Relaxed structures: Fm-3m RbBr(110) on Pm-3m CsBr(110)

3 cells of RbBr(110) on 4 of CsBr(110), with [1-1-2] along [001]; the film is strained by +1.7% and +1.7% in the plane and −1.3% along its normal. The learned potential PET-MAD placed the film on the substrate, for up to three pairs of terminations. DFT then relaxed up to 6 Å on each side of the interface, with the rest of the substrate held and the rest of the film rigid, and the same atoms of each slab alone.

The interface (48 Br, 24 Cs and 24 Rb atoms), relaxed in r2SCAN+rVV10:
96
Lattice="8.5418 0 0 0 12.0799 0 0 0 48" pbc="T T F"
Br 2.135 6.035 6.541
Br 6.405 6.035 6.541
Br 2.135 12.075 6.541
Br 6.405 12.075 6.541
Cs 0 3.019 6.555
Cs 4.271 3.019 6.555
Cs 0 9.059 6.555
Cs 4.271 9.059 6.555
Cs 0.011 0.009 9.565
Cs 4.282 0.009 9.565
Br 2.127 3.018 9.559
Br 6.398 3.018 9.559
Cs 0.011 6.049 9.565
Cs 4.282 6.049 9.565
Br 2.127 9.058 9.559
Br 6.398 9.058 9.559
Br 2.135 0 12.595
Br 6.406 0 12.595
Cs 0 3.02 12.595
Cs 4.271 3.02 12.595
Br 2.135 6.04 12.595
Br 6.406 6.04 12.595
Cs 0 9.06 12.595
Cs 4.271 9.06 12.595
Cs 0 0 15.615
Cs 4.271 0 15.615
Br 2.135 3.02 15.615
Br 6.406 3.02 15.615
Cs 0 6.04 15.615
Cs 4.271 6.04 15.615
Br 2.135 9.06 15.615
Br 6.406 9.06 15.615
Cs 8.54 3.016 18.644
Br 2.149 6.028 18.62
Cs 0.02 9.047 18.642
Br 6.392 12.066 18.607
Cs 4.283 3.012 18.678
Br 6.368 6.029 18.681
Cs 4.273 9.052 18.72
Br 2.165 12.076 18.669
Cs 8.458 6.216 21.523
Cs 0.067 11.899 21.507
Br 6.542 2.798 21.689
Br 1.98 3.206 21.674
Br 2.26 8.815 21.729
Br 6.282 9.278 21.752
Cs 4.516 5.755 21.944
Cs 3.995 0.252 21.975
Rb 4.258 9.003 24.617
Br 1.429 11.355 24.746
Br 7.068 6.648 24.756
Rb 7.096 1.25 24.876
Rb 1.401 4.652 24.872
Br 4.247 2.949 24.964
Rb 8.524 8.994 26.903
Br 2.811 6.983 26.971
Br 5.693 11.011 26.993
Rb 2.853 0.926 27.234
Rb 5.642 4.966 27.231
Br 8.512 2.96 27.294
Rb 7.097 0.937 29.563
Br 4.249 2.95 29.563
Rb 1.402 4.963 29.563
Br 7.097 6.977 29.563
Rb 4.249 8.99 29.563
Br 1.402 11.004 29.563
Rb 2.826 0.937 31.956
Br 8.52 2.95 31.956
Rb 5.673 4.963 31.956
Br 2.826 6.977 31.956
Rb 8.52 8.99 31.956
Br 5.673 11.004 31.956
Rb 7.097 0.937 34.349
Br 4.249 2.95 34.349
Rb 1.402 4.963 34.349
Br 7.097 6.977 34.349
Rb 4.249 8.99 34.349
Br 1.402 11.004 34.349
Rb 2.826 0.937 36.742
Br 8.52 2.95 36.742
Rb 5.673 4.963 36.742
Br 2.826 6.977 36.742
Rb 8.52 8.99 36.742
Br 5.673 11.004 36.742
Rb 7.106 0.937 39.176
Br 4.253 2.948 39.186
Rb 1.411 4.964 39.176
Br 7.1 6.975 39.186
Rb 4.258 8.991 39.176
Br 1.405 11.002 39.186
Rb 2.83 0.933 41.445
Rb 5.678 4.959 41.445
Rb 8.525 8.986 41.445
Br 8.531 2.953 41.459
Br 2.837 6.979 41.459
Br 5.684 11.006 41.459

The strained slab of Fm-3m RbBr(110) alone (24 Br and 24 Rb atoms), relaxed in r2SCAN+rVV10:
48
Lattice="8.5418 0 0 0 12.0799 0 0 0 30.24" pbc="T T F"
Rb 7.093 0.944 6.845
Br 4.257 2.944 6.811
Rb 1.417 4.959 6.839
Br 7.101 6.972 6.803
Rb 4.238 8.998 6.844
Br 1.401 11.012 6.808
Rb 2.83 0.935 9.098
Br 8.52 2.955 9.111
Rb 5.679 4.965 9.093
Br 2.831 6.978 9.11
Rb 8.525 8.987 9.088
Br 5.673 11.002 9.11
Rb 7.097 0.937 11.541
Br 4.249 2.95 11.541
Rb 1.402 4.963 11.541
Br 7.097 6.977 11.541
Rb 4.249 8.99 11.541
Br 1.402 11.004 11.541
Rb 2.826 0.937 13.934
Br 8.52 2.95 13.934
Rb 5.673 4.963 13.934
Br 2.826 6.977 13.934
Rb 8.52 8.99 13.934
Br 5.673 11.004 13.934
Rb 7.097 0.937 16.327
Br 4.249 2.95 16.327
Rb 1.402 4.963 16.327
Br 7.097 6.977 16.327
Rb 4.249 8.99 16.327
Br 1.402 11.004 16.327
Rb 2.826 0.937 18.72
Br 8.52 2.95 18.72
Rb 5.673 4.963 18.72
Br 2.826 6.977 18.72
Rb 8.52 8.99 18.72
Br 5.673 11.004 18.72
Rb 7.106 0.937 21.154
Br 4.253 2.948 21.165
Rb 1.411 4.964 21.154
Br 7.1 6.975 21.165
Rb 4.258 8.991 21.154
Br 1.405 11.002 21.165
Rb 2.83 0.933 23.423
Br 8.531 2.953 23.437
Rb 5.678 4.959 23.423
Br 2.837 6.979 23.437
Rb 8.525 8.986 23.423
Br 5.684 11.006 23.437
